Relaxed point defects in RbTm5S7Te (Cm)

Each is one defect in a periodic cell, named by the atoms that it adds and removes. Nearby atoms may have rearranged, and its site needn't be the most stable one. Unless it was free, the lattice is the bulk crystal's, which may come from another functional.

P in place of one S atom (PRb4S27Te4Tm20, charge +1), loosely relaxed in r2SCAN+rVV10:
56
Lattice="-9.9824 -5.9073 0.0197 -7.4897 1.9691 -9.3021 2.4926 -7.8764 -9.3219" pbc="T T T"
S -14.176 -9.841 -15.743
S -10.52 -7.925 -15.224
S -7.661 -5.89 -15.227
Tm -3.058 -5.922 -14.507
Tm -13.063 -7.892 -14.4
Tm -6.29 -7.854 -14.081
Tm -6.287 -3.955 -14.025
Tm -9.458 -9.845 -13.348
Tm -9.46 -5.893 -13.281
S -5.093 -9.785 -12.692
S -2.074 -7.859 -12.709
S -5.06 -5.922 -12.692
S -12.027 -9.896 -12.604
S -15.035 -7.91 -12.598
S -12.042 -5.929 -12.605
S -8.269 -11.821 -12.192
S -8.246 -7.877 -12.177
S -8.239 -3.919 -12.163
Tm -3.11 -9.855 -10.978
Tm -12.998 -7.889 -10.855
Tm -3.117 -5.969 -10.94
Tm -12.961 -3.855 -10.889
S -4.175 -7.875 -9.475
Rb -16.853 -3.959 -9.482
Rb -7.083 -9.854 -9.375
Te -0.454 -6.49 -9.37
S -13.936 -5.896 -9.423
S -3.989 -3.999 -9.437
Rb -7.016 -1.972 -9.437
Te -0.476 -9.363 -9.348
Te -10.448 -8.066 -9.285
Rb -7.201 -5.91 -9.325
Te -10.435 -3.731 -9.251
Tm -11.908 -5.894 -7.756
Tm -2.11 -3.898 -7.613
Tm -12.131 -2.01 -7.595
Tm -2.434 -7.892 -7.516
S -6.709 -3.94 -6.461
S -6.691 0.005 -6.475
S -6.634 -7.879 -6.392
S -3.013 -5.867 -5.962
S -12.971 -3.956 -5.987
S -0.035 -3.951 -5.964
S -2.964 -1.932 -6.044
S -9.984 -5.907 -5.923
S -10.061 -1.96 -5.931
Tm -5.518 -2.003 -5.164
Tm -5.542 -5.833 -5.082
Tm -8.736 -7.881 -4.664
Tm -8.741 -3.926 -4.674
Tm -11.954 -5.914 -4.105
Tm -1.987 -3.925 -4.06
S -7.562 -5.917 -3.288
P -4.558 -3.889 -3.317
S -0.767 -1.951 -2.89
S -6.536 -3.877 -0.087

P in place of one S atom (PRb4S27Te4Tm20, atomic moments summing to 0.7 μB), relaxed in r2SCAN+rVV10:
56
Lattice="-9.9824 -5.9073 0.0197 -7.4897 1.9691 -9.3021 2.4926 -7.8764 -9.3219" pbc="T T T"
S -14.128 -9.849 -15.732
S -10.47 -7.879 -15.267
S -7.526 -5.909 -15.257
Tm -3.029 -5.926 -14.464
Tm -13.011 -7.868 -14.438
Tm -6.238 -7.88 -14.035
Tm -6.243 -3.944 -14.02
Tm -9.444 -9.849 -13.379
Tm -9.448 -5.887 -13.399
S -5.057 -9.817 -12.656
S -2.031 -7.862 -12.652
S -5.025 -5.914 -12.663
S -12.015 -9.853 -12.629
S -15.005 -7.885 -12.637
S -12.015 -5.925 -12.626
S -8.259 -11.827 -12.199
S -8.255 -7.862 -12.214
S -8.233 -3.937 -12.205
Tm -3.035 -9.898 -10.934
Tm -13.005 -7.864 -10.867
Tm -3.038 -5.921 -10.892
Tm -13.002 -3.877 -10.903
S -4.045 -7.885 -9.463
Rb -7.099 -9.843 -9.407
S -13.996 -5.889 -9.437
Rb -7.108 -5.908 -9.383
Rb -17.032 -3.949 -9.418
S -4.017 -3.938 -9.446
Rb -7.063 -1.969 -9.403
Te -10.471 -7.846 -9.279
Te -0.49 -6.04 -9.31
Te -10.442 -3.806 -9.277
Te -10.445 -0.074 -9.282
Tm -2.114 -7.905 -7.683
Tm -12.026 -5.901 -7.691
Tm -2.017 -3.959 -7.719
Tm -12.111 -1.982 -7.617
S -6.685 -3.937 -6.454
S -6.632 -7.874 -6.429
S -6.643 -0.012 -6.433
S -2.966 -5.921 -6.025
S -12.961 -3.949 -5.955
S 0.003 -3.944 -5.972
S -2.949 -1.957 -6.031
S -9.998 -5.893 -5.929
S -10.024 -1.977 -5.915
Tm -5.491 -5.855 -5.118
Tm -5.483 -2.023 -5.123
Tm -8.722 -7.875 -4.707
Tm -8.726 -3.937 -4.668
Tm -11.938 -5.93 -4.087
Tm -1.973 -3.941 -4.116
S -7.542 -5.932 -3.326
P -4.533 -3.935 -3.33
S -0.747 -1.974 -2.915
S -6.559 -3.928 -0.092
